Relaxed structures: Pm-3m ScPt3(100) on I4/mmm Y2BiO2(001)

1 cell of ScPt3(100) on 1 of Y2BiO2(001), with [001] along [010]; the film is strained by −3.0% and −3.0% in the plane and +3.2% along its normal. The learned potential PET-MAD placed the film on the substrate, for up to three pairs of terminations. DFT then relaxed up to 6 Å on each side of the interface, with the rest of the substrate held and the rest of the film rigid, and the same atoms of each slab alone.

The interface (2 Bi, 4 O, 9 Pt, 3 Sc and 4 Y atoms), relaxed in r2SCAN+rVV10:
22
Lattice="3.8552 0 0 0 3.8552 0 0 0 38.4" pbc="T T F"
Bi 3.847 3.854 7.18
Y 1.917 1.928 9.644
O 1.919 0.001 10.763
O 3.847 1.929 10.763
Y 3.845 0.002 11.85
Bi 1.928 1.928 14.06
Y 0 0.011 16.365
O 1.928 0.011 17.442
O 0 1.939 17.442
Y 1.928 1.939 18.567
Pt 1.927 0.012 20.918
Pt 0 1.94 20.918
Pt 3.855 0.012 22.891
Sc 1.927 1.94 22.932
Pt 1.927 0.013 24.958
Pt 3.854 1.94 24.958
Pt 3.854 0.014 27.004
Sc 1.927 1.939 27.019
Pt 1.927 0.012 29.063
Pt 3.854 1.941 29.063
Pt 3.852 0.01 31.074
Sc 1.927 1.939 31.242

The strained slab of Pm-3m ScPt3(100) alone (9 Pt and 3 Sc atoms), relaxed in r2SCAN+rVV10:
12
Lattice="3.8552 0 0 0 3.8552 0 0 0 24" pbc="T T F"
Pt 1.929 0.014 6.871
Pt 0.001 1.942 6.871
Pt 0.001 0.015 8.833
Sc 1.928 1.942 8.783
Pt 1.928 0.015 10.864
Pt 0.001 1.943 10.864
Pt 0 0.016 12.893
Sc 1.929 1.942 12.908
Pt 1.928 0.014 14.952
Pt 0 1.943 14.952
Pt 3.854 0.013 16.962
Sc 1.929 1.942 17.131

The interface (2 Bi, 4 O, 9 Pt, 3 Sc and 4 Y atoms), relaxed in r2SCAN+rVV10:
22
Lattice="3.8552 0 0 0 3.8552 0 0 0 38.4" pbc="T T F"
Bi 3.847 3.854 7.07
Y 1.917 1.928 9.534
O 1.919 0.001 10.654
O 3.847 1.929 10.654
Y 3.845 0.002 11.741
Bi 1.928 1.928 13.951
Y 3.851 0.007 16.187
O 1.923 0.007 17.305
O 3.85 1.934 17.305
Y 1.922 1.936 18.368
Pt 1.906 1.954 21.204
Sc 3.833 0.026 21.25
Pt 1.905 0.027 23.269
Pt 3.832 1.954 23.269
Sc 3.832 0.027 25.302
Pt 1.904 1.955 25.307
Pt 1.903 0.028 27.342
Pt 3.832 1.955 27.343
Sc 3.83 0.027 29.423
Pt 1.902 1.956 29.36
Pt 1.901 0.027 31.35
Pt 3.83 1.955 31.35

The strained slab of Pm-3m ScPt3(100) alone (9 Pt and 3 Sc atoms), relaxed in r2SCAN+rVV10:
12
Lattice="3.8552 0 0 0 3.8552 0 0 0 24" pbc="T T F"
Sc 3.828 0.03 6.985
Pt 1.9 1.957 7.058
Pt 1.901 0.03 9.052
Pt 3.828 1.957 9.052
Sc 3.828 0.03 11.102
Pt 1.901 1.957 11.072
Pt 1.9 0.03 13.121
Pt 3.829 1.957 13.122
Pt 1.899 1.958 15.139
Sc 3.827 0.029 15.202
Pt 1.897 0.029 17.13
Pt 3.826 1.957 17.13

The interface (2 Bi, 4 O, 9 Pt, 3 Sc and 4 Y atoms), relaxed in r2SCAN+rVV10:
22
Lattice="3.8552 0 0 0 3.8552 0 0 0 38.4" pbc="T T F"
Y 1.924 1.931 7.594
O 1.926 0.003 8.566
O 3.852 1.931 8.563
Y 3.85 0.001 9.79
Bi 1.928 1.928 11.852
Y 3.849 0.002 13.94
O 1.921 0.002 15.115
O 3.848 1.93 15.115
Y 1.921 1.93 16.154
Bi 3.837 0.001 18.408
Pt 1.907 0.001 20.394
Pt 3.834 1.929 20.394
Pt 3.833 0.001 22.406
Sc 1.906 1.929 22.408
Pt 1.905 0.001 24.452
Pt 3.833 1.929 24.452
Pt 3.832 0.002 26.497
Sc 1.905 1.927 26.512
Pt 1.905 0 28.555
Pt 3.832 1.929 28.556
Pt 3.83 3.854 30.566
Sc 1.905 1.927 30.734
